Relaxed surfaces of BaCu3O4 (Cmmm)

Miller indices refer to the conventional cell with roughly a = 5.5 Å, b = 11.0 Å, c = 4.0 Å. A slab's termination, or an adsorbate's site, needn't be the most stable one. Unless it was free, the lattice is the bulk crystal's, which may come from another functional.

A (110) slab with H added as an adsorbate (Ba4Cu12HO16, net moment 1 μB), relaxed in r2SCAN with the first 21 atoms held:
33
Lattice="6.1394 0 0 0 7.9098 0 0 0 25.6452" pbc="T T F"
Ba 5.792 3.954 6.733
O 4.132 2.263 7.363
O 4.132 5.645 7.362
Cu 2.444 2.235 7.985
Cu 2.444 5.674 7.985
O 0.665 2.289 8.532
O 0.666 5.619 8.532
Cu 4.914 2.028 9.074
Cu 4.915 5.884 9.074
O 3.07 2.033 9.78
O 3.07 5.877 9.781
Cu 1.245 2.097 10.372
Cu 1.246 5.812 10.372
O 5.573 1.958 10.903
O 5.573 5.951 10.903
Ba 3.613 0 11.509
Ba 3.725 3.954 11.636
O 1.764 1.996 12.243
O 1.764 5.914 12.243
Cu 6.092 1.858 12.773
Cu 6.092 6.052 12.773
O 4.256 5.993 13.35
O 4.281 1.918 13.471
Cu 2.494 1.866 14.005
Cu 2.396 6.038 14.065
O 0.733 1.671 14.578
O 0.494 6.293 14.618
Cu 4.844 6.291 15.147
Cu 4.692 1.503 15.191
O 3.15 6.335 15.753
Ba 1.393 0.084 16.402
O 4.903 1.019 16.964
H 4.883 1.83 17.482

A (110) slab with H added as an adsorbate (Ba4Cu12HO16, net moment 1 μB), relaxed in r2SCAN with the first 21 atoms held:
33
Lattice="6.1394 0 0 0 7.9098 0 0 0 25.6452" pbc="T T F"
Ba 5.792 3.954 6.733
O 4.132 2.263 7.363
O 4.132 5.645 7.362
Cu 2.444 2.235 7.985
Cu 2.444 5.674 7.985
O 0.665 2.289 8.532
O 0.666 5.619 8.532
Cu 4.914 2.028 9.074
Cu 4.915 5.884 9.074
O 3.07 2.033 9.78
O 3.07 5.877 9.781
Cu 1.245 2.097 10.372
Cu 1.246 5.812 10.372
O 5.573 1.958 10.903
O 5.573 5.951 10.903
Ba 3.613 0 11.509
Ba 3.725 3.954 11.636
O 1.764 1.996 12.243
O 1.764 5.914 12.243
Cu 6.092 1.858 12.773
Cu 6.092 6.052 12.773
O 4.259 5.98 13.327
O 4.271 1.935 13.374
Cu 2.493 5.914 14.022
Cu 2.43 1.913 14.059
O 0.54 1.653 14.624
O 0.645 6.224 14.602
Cu 4.899 1.689 15.164
Cu 5.1 6.02 15.301
O 3.205 1.634 15.785
O 3.299 5.879 15.916
H 3.155 4.967 16.198
Ba 1.496 7.879 16.351
